Relaxed structures from a DFT study of these cases:
- interstitial F in TiSi2 (Cmcm)
- F on Ti's site in TiSi2 (Cmcm)
- off-center F on Si's site in TiSi2 (Cmcm)

They can include metastable forms and reference structures, such as a clean host or a free molecule. Learned potentials proposed many of the starting structures, and made any amorphous part.

A periodic cell (FSi143Ti72), relaxed in r2SCAN:
216
Lattice="-10.5825 0 -10.6963 10.5825 0 -10.6963 10.5825 -13.5139 0" pbc="T T T"
F 2.885 -3.596 -19.251
Ti 7.055 -12.121 -18.72
Ti 10.584 -12.12 -18.721
Si 5.294 -10.126 -18.718
Si 8.82 -10.134 -18.719
Si 3.537 -7.524 -18.705
Si 7.065 -7.536 -18.719
Ti 1.728 -5.392 -18.701
Ti 5.364 -5.414 -18.731
Si -1.763 -0.787 -18.721
Si 1.808 -0.824 -18.717
Si 5.225 -3.395 -17.001
Si 8.819 -12.726 -16.935
Si 12.35 -12.748 -16.94
Si 3.53 -10.13 -16.939
Si 7.058 -10.139 -16.937
Si 10.584 -10.144 -16.938
Ti 8.821 -8.153 -16.937
Ti 5.294 -8.146 -16.93
Si 7.064 -5.969 -16.931
Si 3.543 -5.886 -16.947
Si 1.731 -3.371 -16.88
Ti -0.02 -1.383 -16.932
Ti 3.513 -1.369 -16.873
Ti 3.528 -12.113 -15.157
Ti 7.056 -12.115 -15.154
Ti 10.582 -12.115 -15.151
Si 1.765 -10.122 -15.157
Si 5.292 -10.123 -15.156
Si 8.82 -10.13 -15.152
Si 12.346 -10.132 -15.154
Si -0.002 -7.55 -15.151
Si 3.528 -7.51 -15.165
Si 7.061 -7.547 -15.151
Si 10.582 -7.546 -15.152
Ti 8.819 -5.364 -15.152
Si 0.002 -3.37 -15.154
Si 3.531 -3.382 -15.171
Si 7.012 -3.375 -15.199
Si -5.29 -0.784 -15.153
Si -1.764 -0.786 -15.153
Ti 14.111 -12.116 -15.146
Ti -1.769 -5.366 -15.149
Ti 1.76 -5.37 -15.13
Ti 5.296 -5.373 -15.136
Si -3.529 -3.376 -15.149
Si 1.749 -0.787 -15.14
Si 5.292 -0.792 -15.147
Si 5.294 -12.714 -13.375
Si 8.817 -12.724 -13.369
Si 12.345 -12.719 -13.367
Si 15.874 -12.725 -13.371
Si 3.53 -10.136 -13.37
Si 7.055 -10.138 -13.369
Si 10.583 -10.139 -13.37
Si 14.11 -10.144 -13.373
Ti 8.82 -8.151 -13.368
Ti 1.765 -8.146 -13.374
Ti 5.291 -8.145 -13.375
Ti 12.343 -8.149 -13.368
Si -0.002 -5.969 -13.368
Si 3.528 -5.966 -13.36
Si 7.057 -5.97 -13.368
Si 10.58 -5.969 -13.369
Si -1.769 -3.383 -13.364
Si 1.764 -3.385 -13.361
Si 5.291 -3.388 -13.369
Si 8.799 -3.382 -13.392
Ti -3.524 -1.393 -13.376
Ti -0.005 -1.393 -13.36
Ti 3.526 -1.399 -13.368
Ti 7.055 -1.396 -13.37
Ti 0.003 -12.119 -11.588
Ti 3.532 -12.103 -11.601
Ti 7.053 -12.115 -11.584
Ti 10.583 -12.117 -11.586
Ti 14.111 -12.119 -11.587
Ti 17.638 -12.12 -11.589
Si 1.765 -10.126 -11.589
Si 5.291 -10.128 -11.587
Si 8.818 -10.131 -11.588
Si 12.346 -10.129 -11.584
Si 15.876 -10.132 -11.587
Si -3.521 -7.554 -11.59
Si 3.528 -7.551 -11.587
Si 14.111 -7.56 -11.593
Si 0.002 -7.547 -11.587
Si 7.052 -7.548 -11.588
Si 10.584 -7.541 -11.584
Ti -5.284 -5.377 -11.603
Ti -1.759 -5.365 -11.592
Ti 1.762 -5.366 -11.58
Ti 5.293 -5.367 -11.583
Ti 8.813 -5.368 -11.589
Ti 12.344 -5.363 -11.584
Si -7.052 -3.371 -11.555
Si -3.543 -3.373 -11.568
Si 0 -3.375 -11.585
Si 3.528 -3.378 -11.584
Si 7.054 -3.377 -11.591
Si 10.553 -3.372 -11.618
Si -8.82 -0.776 -11.602
Si -5.279 -0.78 -11.602
Si -1.764 -0.786 -11.586
Si 1.766 -0.786 -11.587
Si 5.292 -0.789 -11.589
Si 8.822 -0.791 -11.588
Si 12.306 -3.376 -9.871
Ti -7.041 -1.336 -9.879
Si 5.283 -12.769 -9.785
Si 1.774 -12.738 -9.8
Si 8.819 -12.724 -9.805
Si 12.348 -12.724 -9.804
Si 15.875 -12.728 -9.805
Si 19.404 -12.727 -9.808
Si 0.003 -10.143 -9.803
Si 3.528 -10.143 -9.804
Si 7.051 -10.144 -9.802
Si 10.58 -10.14 -9.804
Si 14.112 -10.135 -9.803
Si 17.642 -10.143 -9.806
Ti -1.76 -8.156 -9.805
Ti 1.764 -8.151 -9.804
Ti 8.817 -8.153 -9.805
Ti 12.345 -8.151 -9.799
Ti 15.88 -8.155 -9.809
Ti 5.29 -8.149 -9.804
Si -3.51 -5.972 -9.818
Si 0 -5.97 -9.803
Si 3.526 -5.974 -9.803
Si 7.054 -5.974 -9.803
Si 10.584 -5.966 -9.797
Si 14.124 -5.998 -9.815
Si -5.273 -3.385 -9.805
Si -1.76 -3.381 -9.803
Si 1.766 -3.383 -9.803
Si 5.292 -3.386 -9.804
Si 8.819 -3.391 -9.799
Ti -3.514 -1.389 -9.804
Ti 0.004 -1.392 -9.805
Ti 3.53 -1.394 -9.805
Ti 7.057 -1.397 -9.807
Ti 10.597 -1.409 -9.798
Ti 3.526 -12.11 -8.019
Ti 7.054 -12.118 -8.022
Ti 10.586 -12.116 -8.022
Ti 14.113 -12.117 -8.022
Si 1.762 -10.134 -8.022
Si 5.291 -10.135 -8.022
Si 8.817 -10.135 -8.022
Si 12.349 -10.125 -8.021
Si 3.526 -7.55 -8.02
Si 7.05 -7.551 -8.02
Si 10.564 -7.559 -8.024
Si 0.003 -7.545 -8.021
Ti -1.762 -5.363 -8.023
Ti 1.762 -5.363 -8.021
Ti 5.289 -5.366 -8.021
Ti 8.812 -5.373 -8.017
Si -3.554 -3.379 -8.022
Si 0.002 -3.371 -8.021
Si 3.529 -3.375 -8.021
Si 7.054 -3.379 -8.02
Si 10.583 -3.385 -8.016
Si -5.351 -0.907 -8.022
Si -1.762 -0.785 -8.022
Si 1.767 -0.787 -8.022
Si 5.293 -0.789 -8.022
Si 5.281 -12.775 -6.263
Si 8.817 -12.724 -6.24
Si 12.349 -12.723 -6.242
Si 15.875 -12.725 -6.241
Si 3.526 -10.145 -6.24
Si 7.051 -10.145 -6.242
Si 10.58 -10.137 -6.242
Ti 1.763 -8.151 -6.237
Ti 5.289 -8.15 -6.238
Ti 8.813 -8.154 -6.237
Ti 12.348 -8.133 -6.243
Si -0.001 -5.969 -6.239
Si 3.525 -5.972 -6.238
Si 7.052 -5.973 -6.238
Si 10.579 -5.975 -6.232
Si -1.765 -3.38 -6.242
Si 1.764 -3.382 -6.239
Si 5.29 -3.385 -6.238
Si 8.814 -3.386 -6.237
Ti -3.525 -1.395 -6.248
Ti 0.002 -1.391 -6.241
Ti 3.53 -1.394 -6.238
Ti 7.054 -1.394 -6.239
Ti 7.051 -12.122 -4.462
Ti 10.584 -12.115 -4.46
Si 5.29 -10.134 -4.46
Si 8.818 -10.132 -4.457
Si 3.525 -7.548 -4.455
Si 7.053 -7.55 -4.457
Ti 1.762 -5.363 -4.457
Ti 5.291 -5.367 -4.457
Si -0.003 -3.373 -4.46
Si 3.528 -3.375 -4.454
Si -1.768 -0.79 -4.462
Si 1.767 -0.783 -4.458
Si 8.818 -12.728 -2.676
Si 12.349 -12.714 -2.68
Si 7.055 -10.144 -2.677
Si 10.584 -10.139 -2.675
Ti 5.293 -8.154 -2.675
Ti 8.82 -8.153 -2.675
Si 3.524 -5.971 -2.673
Si 7.056 -5.972 -2.674
Si 1.769 -3.378 -2.672
Si 5.291 -3.384 -2.675
Ti -0.006 -1.39 -2.688
Ti 3.53 -1.392 -2.677
Si 8.82 -10.133 -0.893
